Relaxed point defects in C4H (P-3m1)

Each is one defect in a periodic cell, named by the atoms that it adds and removes. Nearby atoms may have rearranged, and its site needn't be the most stable one. Unless it was free, the lattice is the bulk crystal's, which may come from another functional.

B in place of one C atom (BC199H50, charge -1), loosely relaxed in r2SCAN+rVV10:
250
Lattice="6.2923 10.8987 0 12.5847 0 0 5.0339 4.3595 -10.7938" pbc="T T T"
B 5.035 4.36 -10.021
C 7.557 4.352 -10.015
C 10.072 4.359 -10.021
C 12.582 4.359 -10.021
C 15.096 4.351 -10.015
C 6.288 6.55 -10.015
C 8.807 6.539 -10.022
C 11.326 6.539 -10.023
C 13.846 6.538 -10.022
C 16.365 6.549 -10.016
C 7.553 8.723 -10.021
C 10.068 8.72 -10.023
C 12.586 8.72 -10.023
C 15.101 8.723 -10.022
C 17.619 8.72 -10.021
C 8.807 10.897 -10.021
C 11.327 10.903 -10.022
C 13.847 10.897 -10.021
C 16.361 10.9 -10.022
C 18.877 10.899 -10.022
C 10.058 13.079 -10.015
C 12.596 13.078 -10.015
C 15.103 13.079 -10.021
C 17.62 13.079 -10.022
C 20.136 13.079 -10.021
C 7.548 5.811 -9.509
C 10.067 5.813 -9.51
C 12.585 5.813 -9.51
C 15.105 5.811 -9.509
C 17.619 5.846 -9.494
C 8.81 7.993 -9.509
C 11.327 7.993 -9.511
C 13.843 7.992 -9.51
C 16.354 7.998 -9.51
C 18.884 7.999 -9.51
C 10.069 10.173 -9.51
C 12.585 10.172 -9.51
C 15.102 10.172 -9.511
C 17.619 10.172 -9.51
C 20.137 10.172 -9.51
C 13.846 12.344 -9.51
C 21.393 12.344 -9.51
C 11.327 12.356 -9.508
C 16.361 12.353 -9.51
C 18.878 12.352 -9.51
C 12.614 14.515 -9.494
C 15.11 14.534 -9.51
C 17.619 14.533 -9.511
C 20.128 14.534 -9.51
C 22.624 14.515 -9.494
C 6.305 3.627 -7.954
C 8.813 3.633 -7.958
C 11.328 3.633 -7.961
C 13.843 3.633 -7.957
C 16.35 3.627 -7.953
C 7.551 5.813 -7.96
C 10.069 5.813 -7.961
C 12.586 5.813 -7.961
C 15.104 5.813 -7.96
C 17.62 5.827 -7.954
C 8.81 7.994 -7.961
C 11.328 7.994 -7.962
C 13.845 7.993 -7.961
C 16.362 7.995 -7.958
C 18.879 7.995 -7.957
C 10.069 10.174 -7.961
C 12.587 10.174 -7.961
C 15.104 10.173 -7.961
C 17.62 10.173 -7.96
C 20.137 10.173 -7.961
C 11.328 12.354 -7.96
C 13.847 12.352 -7.957
C 16.362 12.353 -7.96
C 18.879 12.353 -7.96
C 21.394 12.352 -7.957
C 6.293 5.087 -7.471
C 8.81 5.087 -7.473
C 11.327 5.087 -7.474
C 13.844 5.087 -7.473
C 16.362 5.087 -7.471
C 7.552 7.267 -7.472
C 10.069 7.267 -7.475
C 12.586 7.267 -7.475
C 15.103 7.266 -7.473
C 17.62 7.272 -7.457
C 8.811 9.447 -7.474
C 11.328 9.446 -7.475
C 13.845 9.446 -7.474
C 16.36 9.447 -7.473
C 18.88 9.447 -7.472
C 10.07 11.626 -7.472
C 12.586 11.626 -7.472
C 15.103 11.624 -7.473
C 17.62 11.626 -7.474
C 20.137 11.625 -7.472
C 11.327 13.807 -7.471
C 13.849 13.803 -7.458
C 16.363 13.807 -7.473
C 18.877 13.806 -7.473
C 21.39 13.804 -7.457
H 5.036 2.899 -6.362
H 10.074 2.906 -6.366
H 12.581 2.906 -6.366
H 6.3 5.091 -6.362
H 8.813 5.088 -6.365
H 11.328 5.087 -6.367
H 13.843 5.088 -6.365
H 16.356 5.092 -6.362
H 7.555 7.267 -6.365
H 10.069 7.267 -6.368
H 12.586 7.267 -6.368
H 15.101 7.267 -6.366
H 8.811 9.446 -6.367
H 11.328 9.446 -6.368
H 13.845 9.446 -6.367
H 16.361 9.451 -6.366
H 18.88 9.451 -6.365
H 10.07 11.624 -6.365
H 12.586 11.624 -6.365
H 15.107 11.622 -6.366
H 17.62 11.626 -6.367
H 20.134 11.623 -6.365
H 7.578 2.893 -6.349
H 15.078 2.893 -6.349
H 17.62 7.295 -6.349
H 3.776 3.634 -4.429
H 6.291 3.632 -4.429
H 8.806 3.634 -4.428
H 11.324 3.635 -4.429
H 13.842 3.635 -4.429
H 5.032 5.81 -4.429
H 7.549 5.809 -4.428
H 10.066 5.812 -4.428
H 12.583 5.812 -4.428
H 15.101 5.812 -4.428
H 6.291 7.975 -4.438
H 8.809 7.99 -4.429
H 11.325 7.992 -4.427
H 13.842 7.992 -4.427
H 16.357 7.99 -4.429
H 7.556 10.168 -4.436
H 10.069 10.171 -4.429
H 12.584 10.172 -4.428
H 15.098 10.171 -4.429
H 17.611 10.168 -4.436
H 8.823 12.36 -4.438
H 11.327 12.353 -4.428
H 13.839 12.352 -4.428
H 16.344 12.36 -4.438
H 18.875 12.359 -4.436
C 2.519 1.454 -3.331
C 5.034 1.452 -3.322
C 7.549 1.452 -3.321
C 10.063 1.455 -3.331
C 12.584 1.454 -3.328
C 3.775 3.633 -3.322
C 6.291 3.632 -3.323
C 8.808 3.634 -3.321
C 11.325 3.633 -3.322
C 13.841 3.633 -3.322
C 5.032 5.811 -3.322
C 7.551 5.811 -3.321
C 10.067 5.812 -3.321
C 12.584 5.812 -3.321
C 15.1 5.812 -3.322
C 6.292 7.988 -3.331
C 8.809 7.992 -3.322
C 11.325 7.992 -3.32
C 13.842 7.992 -3.321
C 16.358 7.992 -3.323
C 7.551 10.171 -3.328
C 10.067 10.171 -3.322
C 12.584 10.171 -3.321
C 15.1 10.171 -3.322
C 17.617 10.171 -3.328
C 2.516 2.906 -2.836
C 5.033 2.906 -2.834
C 7.549 2.906 -2.834
C 10.066 2.906 -2.835
C 12.583 2.906 -2.835
C 3.774 5.085 -2.833
C 6.291 5.085 -2.834
C 8.808 5.086 -2.832
C 11.325 5.085 -2.833
C 13.842 5.085 -2.833
C 5.032 7.265 -2.836
C 7.55 7.264 -2.835
C 10.066 7.265 -2.833
C 12.584 7.265 -2.833
C 15.1 7.265 -2.833
C 6.291 9.437 -2.845
C 8.808 9.445 -2.835
C 11.325 9.445 -2.833
C 13.842 9.445 -2.833
C 16.359 9.445 -2.835
C 7.556 11.628 -2.845
C 10.067 11.625 -2.835
C 12.583 11.624 -2.832
C 15.1 11.625 -2.835
C 17.611 11.628 -2.845
C 1.254 0.724 -1.298
C 3.772 0.726 -1.285
C 6.292 0.726 -1.283
C 8.812 0.725 -1.284
C 11.33 0.724 -1.298
C 2.514 2.904 -1.285
C 5.033 2.906 -1.285
C 7.551 2.906 -1.285
C 10.07 2.904 -1.285
C 12.584 2.904 -1.284
C 3.775 5.086 -1.284
C 6.292 5.087 -1.285
C 8.809 5.087 -1.283
C 11.327 5.086 -1.284
C 13.842 5.086 -1.284
C 5.034 7.269 -1.285
C 7.55 7.269 -1.285
C 10.068 7.267 -1.284
C 12.584 7.266 -1.284
C 15.101 7.267 -1.284
C 8.807 9.447 -1.284
C 11.326 9.445 -1.284
C 13.844 9.445 -1.284
C 16.362 9.447 -1.284
C 6.293 9.45 -1.298
C 3.773 2.179 -0.771
C 6.292 2.18 -0.772
C 8.81 2.179 -0.771
C 11.327 2.177 -0.77
C 13.841 2.176 -0.77
C 5.034 4.359 -0.772
C 7.55 4.359 -0.772
C 10.068 4.359 -0.772
C 12.584 4.358 -0.771
C 15.101 4.359 -0.772
C 6.292 6.541 -0.771
C 8.809 6.54 -0.771
C 11.326 6.539 -0.771
C 13.843 6.539 -0.771
C 16.36 6.54 -0.772
C 7.549 8.722 -0.77
C 10.066 8.72 -0.77
C 12.585 8.719 -0.771
C 15.103 8.719 -0.771
C 17.62 8.722 -0.77
C 8.805 10.899 -0.77
C 11.325 10.898 -0.772
C 13.844 10.899 -0.771
C 16.363 10.898 -0.77
C 18.877 10.899 -0.809

B in place of one C atom (BC199H50, charge +1), relaxed in r2SCAN+rVV10:
250
Lattice="6.2923 10.8987 0 12.5847 0 0 5.0339 4.3595 -10.7938" pbc="T T T"
B 4.998 4.376 -10.039
C 7.538 4.363 -10.022
C 10.063 4.361 -10.022
C 12.578 4.36 -10.023
C 15.089 4.357 -10.023
C 8.806 6.539 -10.021
C 11.324 6.539 -10.022
C 13.84 6.536 -10.021
C 16.353 6.543 -10.023
C 6.287 6.553 -10.017
C 7.55 8.721 -10.02
C 10.066 8.716 -10.021
C 12.582 8.716 -10.021
C 15.095 8.717 -10.022
C 17.616 8.719 -10.021
C 8.804 10.892 -10.02
C 11.321 10.897 -10.02
C 13.835 10.896 -10.022
C 16.355 10.898 -10.021
C 18.873 10.897 -10.02
C 10.048 13.072 -10.017
C 12.572 13.083 -10.022
C 15.093 13.081 -10.023
C 17.613 13.078 -10.021
C 20.13 13.076 -10.02
C 7.556 5.81 -9.499
C 10.071 5.809 -9.504
C 12.587 5.807 -9.504
C 15.111 5.802 -9.501
C 17.64 5.843 -9.477
C 8.812 7.99 -9.504
C 11.329 7.988 -9.505
C 13.847 7.986 -9.504
C 16.366 7.991 -9.502
C 18.887 7.998 -9.502
C 10.068 10.166 -9.504
C 12.586 10.166 -9.504
C 15.105 10.168 -9.503
C 17.62 10.169 -9.503
C 20.137 10.168 -9.504
C 11.326 12.345 -9.499
C 13.853 12.341 -9.499
C 16.362 12.347 -9.503
C 18.877 12.346 -9.504
C 21.389 12.334 -9.502
C 12.639 14.498 -9.47
C 15.114 14.525 -9.498
C 17.621 14.526 -9.504
C 20.133 14.523 -9.501
C 22.632 14.491 -9.477
C 8.81 3.63 -7.955
C 11.327 3.631 -7.959
C 13.843 3.628 -7.954
C 7.552 5.81 -7.955
C 10.069 5.81 -7.958
C 12.587 5.809 -7.958
C 15.104 5.808 -7.955
C 8.811 7.989 -7.958
C 11.329 7.989 -7.958
C 13.846 7.988 -7.957
C 16.362 7.99 -7.955
C 18.879 7.993 -7.953
C 10.068 10.168 -7.957
C 12.586 10.168 -7.957
C 15.101 10.168 -7.959
C 17.619 10.169 -7.957
C 20.136 10.169 -7.957
C 11.326 12.347 -7.954
C 13.843 12.349 -7.955
C 16.359 12.35 -7.958
C 18.877 12.349 -7.958
C 21.391 12.345 -7.953
C 6.297 3.626 -7.948
C 16.35 3.621 -7.945
C 17.62 5.822 -7.944
C 6.299 5.084 -7.459
C 8.815 5.084 -7.466
C 11.329 5.083 -7.47
C 13.846 5.081 -7.468
C 16.364 5.08 -7.463
C 7.556 7.265 -7.465
C 10.071 7.263 -7.469
C 12.588 7.261 -7.47
C 15.105 7.261 -7.468
C 8.811 9.442 -7.468
C 11.328 9.441 -7.469
C 13.845 9.439 -7.468
C 16.362 9.443 -7.467
C 18.881 9.445 -7.465
C 10.068 11.619 -7.465
C 12.587 11.618 -7.465
C 15.106 11.619 -7.467
C 17.62 11.621 -7.467
C 20.135 11.618 -7.466
C 11.329 13.795 -7.458
C 16.367 13.801 -7.467
C 18.877 13.8 -7.468
C 21.389 13.793 -7.45
C 17.624 7.272 -7.45
C 13.858 13.795 -7.45
H 5.037 2.889 -6.352
H 10.075 2.901 -6.361
H 12.584 2.9 -6.362
H 6.307 5.084 -6.353
H 8.816 5.082 -6.36
H 11.331 5.081 -6.364
H 13.846 5.081 -6.362
H 16.356 5.082 -6.356
H 7.557 7.262 -6.359
H 10.072 7.26 -6.363
H 12.588 7.259 -6.363
H 15.103 7.259 -6.362
H 8.811 9.44 -6.362
H 11.329 9.438 -6.363
H 13.847 9.438 -6.362
H 16.362 9.442 -6.361
H 18.88 9.445 -6.359
H 10.069 11.615 -6.359
H 12.588 11.614 -6.359
H 15.108 11.615 -6.361
H 17.62 11.62 -6.362
H 20.132 11.616 -6.36
H 7.578 2.887 -6.344
H 15.078 2.883 -6.344
H 17.624 7.293 -6.343
H 3.771 3.633 -4.426
H 6.285 3.632 -4.426
H 8.8 3.634 -4.425
H 11.318 3.636 -4.428
H 13.838 3.634 -4.427
H 5.027 5.809 -4.427
H 7.544 5.81 -4.425
H 10.061 5.813 -4.426
H 12.578 5.813 -4.425
H 15.095 5.811 -4.425
H 6.285 7.97 -4.437
H 8.804 7.99 -4.426
H 11.319 7.992 -4.425
H 13.836 7.991 -4.425
H 16.351 7.988 -4.426
H 7.552 10.166 -4.435
H 10.062 10.17 -4.426
H 12.576 10.171 -4.425
H 15.091 10.169 -4.427
H 17.602 10.165 -4.436
H 11.321 12.35 -4.425
H 8.819 12.36 -4.436
H 13.832 12.35 -4.426
H 16.336 12.359 -4.436
H 18.87 12.361 -4.436
C 7.542 1.45 -3.32
C 2.514 1.453 -3.329
C 5.027 1.45 -3.319
C 10.055 1.453 -3.33
C 12.577 1.453 -3.329
C 3.77 3.631 -3.32
C 6.286 3.63 -3.32
C 8.802 3.631 -3.318
C 11.319 3.632 -3.321
C 13.837 3.631 -3.321
C 5.027 5.807 -3.321
C 7.545 5.809 -3.318
C 10.062 5.811 -3.32
C 12.579 5.81 -3.318
C 15.096 5.809 -3.319
C 6.285 7.983 -3.33
C 8.803 7.989 -3.32
C 11.32 7.99 -3.318
C 13.837 7.989 -3.318
C 16.352 7.987 -3.32
C 7.545 10.168 -3.329
C 10.061 10.169 -3.32
C 12.577 10.169 -3.319
C 15.093 10.167 -3.32
C 17.609 10.167 -3.329
C 2.512 2.904 -2.833
C 5.029 2.903 -2.83
C 7.545 2.902 -2.829
C 10.062 2.903 -2.832
C 12.578 2.904 -2.834
C 3.77 5.082 -2.83
C 6.287 5.082 -2.83
C 8.805 5.083 -2.829
C 11.32 5.083 -2.832
C 13.838 5.083 -2.831
C 5.028 7.26 -2.833
C 7.545 7.262 -2.832
C 10.062 7.263 -2.832
C 12.579 7.263 -2.83
C 15.095 7.261 -2.83
C 6.286 9.434 -2.846
C 8.803 9.442 -2.834
C 11.319 9.443 -2.831
C 13.836 9.442 -2.83
C 16.353 9.441 -2.832
C 7.55 11.626 -2.846
C 10.061 11.623 -2.833
C 12.578 11.622 -2.83
C 15.094 11.622 -2.833
C 17.607 11.625 -2.845
C 1.248 0.728 -1.302
C 3.767 0.725 -1.284
C 6.285 0.724 -1.284
C 8.802 0.724 -1.286
C 11.315 0.726 -1.303
C 2.511 2.905 -1.284
C 5.028 2.904 -1.283
C 7.545 2.904 -1.284
C 10.061 2.904 -1.286
C 12.579 2.904 -1.287
C 3.77 5.083 -1.283
C 6.287 5.083 -1.283
C 8.803 5.084 -1.283
C 11.322 5.084 -1.285
C 13.838 5.084 -1.283
C 5.027 7.263 -1.285
C 7.543 7.265 -1.284
C 10.062 7.264 -1.284
C 12.578 7.263 -1.282
C 15.096 7.262 -1.282
C 6.28 9.445 -1.303
C 8.799 9.446 -1.285
C 11.32 9.443 -1.283
C 13.836 9.442 -1.283
C 16.352 9.441 -1.285
C 3.772 2.175 -0.767
C 6.291 2.174 -0.767
C 8.811 2.173 -0.765
C 11.329 2.171 -0.766
C 13.84 2.175 -0.767
C 5.032 4.355 -0.767
C 7.55 4.355 -0.767
C 10.068 4.355 -0.767
C 12.583 4.355 -0.768
C 15.099 4.356 -0.767
C 6.29 6.536 -0.766
C 8.808 6.536 -0.767
C 11.323 6.535 -0.767
C 13.84 6.535 -0.767
C 16.358 6.534 -0.768
C 7.548 8.717 -0.768
C 10.065 8.715 -0.768
C 12.581 8.714 -0.767
C 15.098 8.713 -0.766
C 17.616 8.716 -0.767
C 8.805 10.893 -0.768
C 11.323 10.893 -0.767
C 13.842 10.893 -0.767
C 16.364 10.891 -0.766
C 18.883 10.889 -0.805

B in place of one C atom (BC199H50, atomic moments summing to 0.8 μB), relaxed in r2SCAN+rVV10:
250
Lattice="6.2923 10.8987 0 12.5847 0 0 5.0339 4.3595 -10.7938" pbc="T T T"
B 5.012 4.368 -10.032
C 7.547 4.358 -10.019
C 10.067 4.36 -10.022
C 12.581 4.358 -10.023
C 15.094 4.354 -10.021
C 8.807 6.538 -10.021
C 11.326 6.537 -10.022
C 13.843 6.536 -10.022
C 16.359 6.544 -10.021
C 6.288 6.551 -10.016
C 7.551 8.721 -10.021
C 10.068 8.716 -10.021
C 12.584 8.716 -10.022
C 15.099 8.718 -10.023
C 17.617 8.719 -10.022
C 8.805 10.893 -10.021
C 11.324 10.897 -10.021
C 13.841 10.895 -10.022
C 16.358 10.897 -10.022
C 18.875 10.897 -10.022
C 10.053 13.072 -10.016
C 12.581 13.079 -10.019
C 15.098 13.078 -10.022
C 17.617 13.077 -10.023
C 20.132 13.075 -10.022
C 7.552 5.811 -9.504
C 10.069 5.81 -9.507
C 12.587 5.808 -9.508
C 15.108 5.806 -9.507
C 17.633 5.846 -9.484
C 8.811 7.99 -9.507
C 11.328 7.989 -9.508
C 13.846 7.988 -9.508
C 16.361 7.994 -9.506
C 18.885 7.998 -9.506
C 10.068 10.168 -9.507
C 12.586 10.168 -9.507
C 15.104 10.169 -9.507
C 17.62 10.17 -9.508
C 20.136 10.169 -9.507
C 11.326 12.347 -9.504
C 13.849 12.342 -9.504
C 16.362 12.348 -9.507
C 18.876 12.348 -9.507
C 21.39 12.338 -9.506
C 12.63 14.503 -9.477
C 15.111 14.527 -9.504
C 17.619 14.527 -9.507
C 20.132 14.526 -9.507
C 22.628 14.498 -9.484
C 8.812 3.629 -7.957
C 11.328 3.629 -7.96
C 13.843 3.627 -7.957
C 7.552 5.809 -7.958
C 10.07 5.809 -7.959
C 12.586 5.808 -7.96
C 15.105 5.807 -7.959
C 8.811 7.989 -7.959
C 11.328 7.987 -7.959
C 13.845 7.988 -7.96
C 16.362 7.99 -7.956
C 18.879 7.992 -7.955
C 10.068 10.167 -7.959
C 12.586 10.167 -7.959
C 15.103 10.168 -7.96
C 17.62 10.169 -7.96
C 20.136 10.169 -7.959
C 11.326 12.347 -7.957
C 13.845 12.347 -7.956
C 16.361 12.348 -7.96
C 18.878 12.348 -7.96
C 21.392 12.345 -7.955
C 6.3 3.625 -7.948
C 16.35 3.621 -7.948
C 17.62 5.821 -7.947
C 6.297 5.084 -7.464
C 8.813 5.083 -7.47
C 11.329 5.082 -7.471
C 13.845 5.081 -7.472
C 16.362 5.081 -7.467
C 7.554 7.263 -7.469
C 10.07 7.262 -7.471
C 12.586 7.261 -7.472
C 15.104 7.261 -7.473
C 17.622 7.27 -7.454
C 8.81 9.441 -7.47
C 11.327 9.44 -7.471
C 13.845 9.44 -7.472
C 16.362 9.443 -7.471
C 18.88 9.444 -7.469
C 10.068 11.618 -7.469
C 12.586 11.618 -7.47
C 15.105 11.619 -7.47
C 17.621 11.621 -7.471
C 20.135 11.618 -7.468
C 11.327 13.797 -7.464
C 13.855 13.795 -7.453
C 16.365 13.8 -7.47
C 18.877 13.8 -7.47
C 21.388 13.794 -7.454
H 5.036 2.891 -6.356
H 10.075 2.901 -6.363
H 12.583 2.901 -6.364
H 6.304 5.086 -6.356
H 8.814 5.084 -6.363
H 11.329 5.081 -6.365
H 13.845 5.083 -6.365
H 16.356 5.084 -6.359
H 7.556 7.263 -6.362
H 10.07 7.262 -6.365
H 12.587 7.261 -6.366
H 15.103 7.261 -6.365
H 8.81 9.441 -6.363
H 11.328 9.439 -6.365
H 13.846 9.44 -6.366
H 16.361 9.445 -6.364
H 18.88 9.446 -6.363
H 10.069 11.616 -6.362
H 12.586 11.616 -6.363
H 15.107 11.617 -6.363
H 17.62 11.621 -6.364
H 20.133 11.616 -6.362
H 7.579 2.887 -6.346
H 15.077 2.884 -6.347
H 17.623 7.294 -6.346
H 3.775 3.636 -4.428
H 6.289 3.634 -4.426
H 8.804 3.636 -4.427
H 11.322 3.637 -4.428
H 13.841 3.637 -4.428
H 5.03 5.811 -4.428
H 7.547 5.812 -4.427
H 10.064 5.814 -4.426
H 12.582 5.814 -4.426
H 15.099 5.814 -4.427
H 6.288 7.974 -4.438
H 8.807 7.992 -4.426
H 11.323 7.993 -4.426
H 13.839 7.993 -4.427
H 16.355 7.991 -4.428
H 7.555 10.168 -4.437
H 10.066 10.172 -4.427
H 12.581 10.173 -4.427
H 15.095 10.172 -4.428
H 17.607 10.167 -4.438
H 8.823 12.362 -4.437
H 11.325 12.353 -4.427
H 13.837 12.353 -4.427
H 16.34 12.362 -4.438
H 18.874 12.362 -4.438
C 2.518 1.456 -3.33
C 5.031 1.453 -3.32
C 7.546 1.453 -3.32
C 10.06 1.456 -3.331
C 12.582 1.456 -3.33
C 3.773 3.634 -3.321
C 6.289 3.633 -3.319
C 8.806 3.635 -3.32
C 11.323 3.634 -3.321
C 13.841 3.635 -3.321
C 5.03 5.812 -3.321
C 7.548 5.813 -3.32
C 10.064 5.814 -3.319
C 12.582 5.813 -3.32
C 15.099 5.813 -3.321
C 6.289 7.988 -3.331
C 8.806 7.993 -3.319
C 11.323 7.993 -3.319
C 13.84 7.993 -3.32
C 16.356 7.992 -3.322
C 7.549 10.172 -3.33
C 10.065 10.173 -3.32
C 12.581 10.173 -3.32
C 15.098 10.172 -3.321
C 17.614 10.171 -3.331
C 2.515 2.907 -2.834
C 5.031 2.907 -2.832
C 7.548 2.907 -2.832
C 10.064 2.907 -2.834
C 12.582 2.907 -2.835
C 3.773 5.086 -2.833
C 6.289 5.087 -2.832
C 8.806 5.087 -2.831
C 11.323 5.087 -2.832
C 13.841 5.087 -2.832
C 5.031 7.265 -2.835
C 7.547 7.266 -2.834
C 10.064 7.266 -2.831
C 12.582 7.266 -2.832
C 15.099 7.266 -2.833
C 6.289 9.439 -2.847
C 8.806 9.447 -2.834
C 11.323 9.446 -2.832
C 13.84 9.446 -2.833
C 16.357 9.446 -2.835
C 7.554 11.629 -2.846
C 10.065 11.626 -2.833
C 12.581 11.626 -2.832
C 15.098 11.626 -2.834
C 17.611 11.629 -2.847
C 1.252 0.728 -1.301
C 3.771 0.727 -1.284
C 6.29 0.727 -1.284
C 8.807 0.725 -1.286
C 11.322 0.726 -1.302
C 2.513 2.906 -1.285
C 5.031 2.906 -1.284
C 7.549 2.905 -1.284
C 10.066 2.905 -1.286
C 12.583 2.905 -1.285
C 3.773 5.086 -1.285
C 6.289 5.086 -1.284
C 8.806 5.085 -1.283
C 11.324 5.086 -1.283
C 13.842 5.086 -1.284
C 5.03 7.266 -1.286
C 7.546 7.267 -1.284
C 10.064 7.266 -1.283
C 12.582 7.266 -1.284
C 15.099 7.265 -1.285
C 6.286 9.448 -1.302
C 8.803 9.447 -1.284
C 11.322 9.446 -1.283
C 13.841 9.445 -1.284
C 16.358 9.445 -1.286
C 3.773 2.178 -0.769
C 6.291 2.178 -0.769
C 8.811 2.176 -0.769
C 11.329 2.175 -0.77
C 13.841 2.177 -0.769
C 5.033 4.358 -0.77
C 7.55 4.358 -0.769
C 10.067 4.357 -0.77
C 12.584 4.358 -0.77
C 15.101 4.359 -0.771
C 6.29 6.54 -0.769
C 8.807 6.538 -0.77
C 11.325 6.539 -0.77
C 13.842 6.538 -0.77
C 16.359 6.538 -0.77
C 7.548 8.72 -0.77
C 10.065 8.719 -0.77
C 12.583 8.718 -0.77
C 15.101 8.717 -0.771
C 17.618 8.719 -0.77
C 8.805 10.897 -0.769
C 11.324 10.898 -0.769
C 13.842 10.896 -0.77
C 16.363 10.895 -0.769
C 18.88 10.895 -0.808
